Relaxed surfaces of S3Sn2Li2 (R-3m)

Miller indices refer to the conventional cell with roughly a = 4.0 Å, c = 29.6 Å. A slab's termination, or an adsorbate's site, needn't be the most stable one. Unless it was free, the lattice is the bulk crystal's, which may come from another functional.

A (01-15) slab (8 Li, 12 S and 8 Sn atoms), relaxed in r2SCAN+rVV10 with the first 12 atoms held:
28
Lattice="4.0827 0 0 2.0413 11.6827 0 0 0 25.3144" pbc="T T F"
S 4.083 0.587 10.827
Sn 4.083 10.163 10.962
S 2.041 8.116 11.131
Sn 4.083 6.069 11.3
S 2.041 3.962 11.434
Li 4.083 2.711 12.068
Li 4.083 0.054 13.246
S 4.083 10.486 13.88
Sn 2.041 8.379 14.014
S 4.083 6.332 14.184
Sn 2.041 4.286 14.353
S 4.083 2.179 14.487
Li 4.083 3.607 7.499
S 2.041 2.391 7.913
Sn 4.083 0.341 8.082
S 4.083 9.95 8.284
Sn 2.041 7.962 8.402
S 4.083 5.795 8.621
Li 2.041 4.538 9.121
Li 2.041 1.897 10.236
Li 2.041 0.869 15.078
Li 4.083 9.91 16.193
S 2.041 8.653 16.693
Sn 4.083 6.486 16.913
S 2.041 4.498 17.03
Sn 4.083 2.425 17.232
S 2.041 0.375 17.401
Li 2.041 10.842 17.815

A (01-12) slab (16 Li, 24 S and 16 Sn atoms), relaxed in r2SCAN+rVV10 with the first 20 atoms held:
56
Lattice="8.1654 0 0 0 10.3594 0 0 0 28.0519" pbc="T T F"
S 2.041 1.466 11.747
S 6.124 1.466 11.747
Li 2.041 3.862 12.307
Li 6.124 3.862 12.307
Sn 0 9.852 12.496
Sn 4.083 9.852 12.496
S 2.041 7.946 13.261
S 6.124 7.946 13.261
Sn 0 6.04 14.026
Sn 4.083 6.04 14.026
Li 2.041 1.67 14.215
Li 6.124 1.67 14.215
S 2.041 4.066 14.775
S 6.124 4.066 14.775
S 0 0.662 15.19
S 4.083 0.662 15.19
Li 0 3.058 15.75
Li 4.083 3.058 15.75
Sn 2.041 9.047 15.939
Sn 6.124 9.047 15.939
Sn 0 7.344 7.361
Li 1.972 3.4 7.678
Li 6.194 3.4 7.678
S 1.875 5.748 8.04
S 6.29 5.748 8.04
S 4.083 2.482 8.498
S 0 2.349 8.578
Li 4.083 4.992 8.898
Li 0 4.723 9.149
Sn 2.095 0.51 9.181
Sn 6.07 0.51 9.181
S 0 8.747 9.765
S 4.083 8.899 9.924
Sn 2.087 7.013 10.618
Sn 6.079 7.013 10.618
Li 0 2.562 10.941
Li 4.083 2.626 10.866
S 4.083 4.961 11.494
S 0 4.957 11.58
S 4.083 7.396 17.035
S 0 7.262 17.203
Li 0 0.974 17.536
Li 4.083 0.743 17.727
Sn 1.96 5.323 17.677
Sn 6.205 5.323 17.677
S 0 3.339 18.208
S 4.083 3.161 18.437
S 1.906 10.239 18.459
S 6.259 10.239 18.459
Li 1.944 2.211 19.027
Li 6.222 2.211 19.027
Sn 0 8.652 19.423
Sn 4.083 8.022 19.605
S 2.227 6.165 20.163
S 5.938 6.165 20.163
Sn 4.083 4.508 20.771

A (0 1 -1 11) slab (20 Li, 30 S and 20 Sn atoms), relaxed in r2SCAN+rVV10 with the first 28 atoms held:
70
Lattice="8.1654 0 0 2.0413 16.4266 0 0 0 25.1365" pbc="T T F"
S 4.083 16.11 10.879
S 8.165 16.11 10.879
Sn 4.083 1.647 11.483
Sn 8.165 1.647 11.483
S 2.041 9.351 11.788
S 6.124 9.351 11.788
Li 4.083 7.954 11.912
Li 8.165 7.954 11.912
Li 4.083 5.049 12.017
Li 8.165 5.049 12.017
S 2.041 3.652 12.141
S 6.124 3.652 12.141
Sn 4.083 11.357 12.446
Sn 8.165 11.357 12.446
S 2.041 13.32 13.05
S 6.124 13.32 13.05
Sn 4.083 15.283 13.654
Sn 8.165 15.283 13.654
S 4.083 6.561 13.959
S 8.165 6.561 13.959
Li 2.041 5.164 14.083
Li 6.124 5.164 14.083
Li 2.041 2.259 14.188
Li 6.124 2.259 14.188
S 4.083 0.862 14.312
S 8.165 0.862 14.312
Sn 2.041 8.566 14.618
Sn 6.124 8.566 14.618
Li 8.06 13.961 7.38
Sn 8.235 7.201 7.499
Li 8.14 10.382 7.544
Li 3.888 13.399 7.46
S 5.822 14.784 7.558
S 2.076 14.982 7.668
S 6.358 8.886 7.83
S 1.839 9.015 7.821
Li 4.116 9.609 7.782
Sn 2.046 0.33 8.265
Sn 6.137 0.68 8.36
S 7.997 2.415 8.893
S 4.167 2.549 8.948
S 8.117 12.238 9.025
S 4.135 11.765 9.162
Sn 6.127 4.286 9.399
Sn 2.209 4.523 9.502
Li 6.251 10.549 9.611
Li 1.934 10.71 9.626
Li 6.066 7.671 9.872
Li 2.107 7.85 9.89
Sn 5.937 13.705 9.883
S 3.989 6.352 10.106
S 8.255 6.479 10.09
Sn 1.845 14.112 10.086
S 8.193 10.626 14.919
S 4.078 10.513 15.005
Sn 1.908 12.523 15.625
Sn 6.095 12.633 15.651
Li 8.164 2.485 16.016
Li 4.083 2.902 16.005
S 1.892 3.825 16.03
S 6.273 3.828 16.035
S 8.163 14.51 16.233
S 4.145 14.552 16.222
Li 2.074 15.73 16.179
Li 6.136 15.845 16.227
Sn 8.164 5.596 16.536
Sn 4.079 6.229 16.852
S 2.262 8.049 17.297
S 5.915 8.035 17.285
Sn 4.093 9.794 17.629

A (01-18) slab (8 Li, 12 S and 8 Sn atoms), relaxed in r2SCAN+rVV10 with the first 14 atoms held:
28
Lattice="4.0827 0 0 0 13.8079 0 0 0 23.274" pbc="T T F"
S 2.041 2.447 9.723
Li 0 1.087 10.065
Sn 0 4.531 10.058
S 2.041 6.565 10.345
Sn 0 8.599 10.633
Li 0 12.043 10.626
S 2.041 10.683 10.968
S 0 0.033 12.306
Sn 2.041 2.117 12.641
Li 2.041 12.481 12.648
S 0 4.151 12.929
Sn 2.041 6.184 13.216
Li 2.041 9.629 13.209
S 0 8.268 13.551
S 0 4.899 7.443
Li 2.041 3.668 7.627
Sn 2.041 6.979 7.66
S 0 8.99 7.996
Sn 2.041 10.963 8.217
Li 2.041 0.419 8.349
S 0 13.052 8.512
S 2.041 11.472 14.762
Li 0 10.296 14.925
Sn 0 13.561 15.057
S 2.041 1.726 15.278
Sn 0 3.737 15.614
Li 0 7.047 15.647
S 2.041 5.816 15.831
